Computed properties of Ca2Sc3O6 (C2/m)

Ca2Sc3O6 was derived from Ca2Sc3S6 (C2/m; itself a constructed crystal) by replacing S by O.

Method
Our DFT code relaxed the cell in r2SCAN, with our DFT code's soft PAW datasets, plane waves to 500 eV, Gaussian smearing of 0.1 eV. A copy was also relaxed with the hybrid HSE06 (our DFT code), PBEsol (our DFT code) and the machine-learned potential MACE-MPA-0.

Computing times, on virtual CPUs of a shared AMD EPYC server
Method | k-points | One run
r2SCAN (our DFT code) | 7×7×6 | 63 s on 1 CPU
PBEsol (our DFT code) | 7×7×6 | 31 s on 1 CPU
v2-sregTM (VASP) | 7×7×6 | not given
r2SCAN+D3(BJ)-ATM (our DFT code) | 7×7×6 | 40 s on 1 CPU
HSE06 (our DFT code) | 7×7×6 | 54 s on 6 CPUs
HISS (our DFT code) | 7×7×6 | 66 s on 6 CPUs
MACE-MPA-0 | n/a | under 1 s on 1 CPU
One run is the wall time to compute the 11-atom cell from scratch, at fixed geometry with those k-points, plus any analysis of its bands, orbitals and charges, which differs between methods.

HSE06 tends to make a metal's bands too wide and its moments too large, so a GGA is often nearer to measurement. The density of states is a broadened average over interpolated bands, and can be 20% or more from the value at the Fermi level itself.

Properties
Property | r2SCAN | HSE06 | PBEsol | MACE-MPA-0
Formation energy (eV/atom) | −3.465 | −3.285 | −3.288 | −3.362
Volume per atom (Å³) | 12.83 | 12.81 | 12.60 | 13.35
Bulk modulus (GPa) | 134 | n/a | 133 | 95
Density of states within 0.4 eV of E_F (states/eV per atom) | 0.26 | 0.22 | 0.25 | n/a
Shear modulus (GPa) | 87 | n/a | 86 | 67
Debye temperature from elasticity (K) | 686 | n/a | 681 | 605
Highest phonon at Γ (cm⁻¹) | n/a | n/a | 507 | 451

It has no band gap in r2SCAN, and the states at the Fermi level are mainly Sc d. It has none in HSE06 or HISS either.

Stability
At 0 K, PBEsol finds no imaginary vibration at the zone centre.

Structure
data_Ca2Sc3O6
_symmetry_space_group_name_H-M 'C2/m'
_symmetry_Int_Tables_number 12
_cell_length_a 5.483
_cell_length_b 9.474
_cell_length_c 5.727
_cell_angle_alpha 90
_cell_angle_beta 108.41
_cell_angle_gamma 90
loop_
_atom_site_label
_atom_site_fract_x
_atom_site_fract_y
_atom_site_fract_z
O1 0.2494 0 0.2855
O2 0.2698 0.3267 0.2879
Ca1 0 0.1678 0
Sc1 0 0 0.5
Sc2 0 0.338 0.5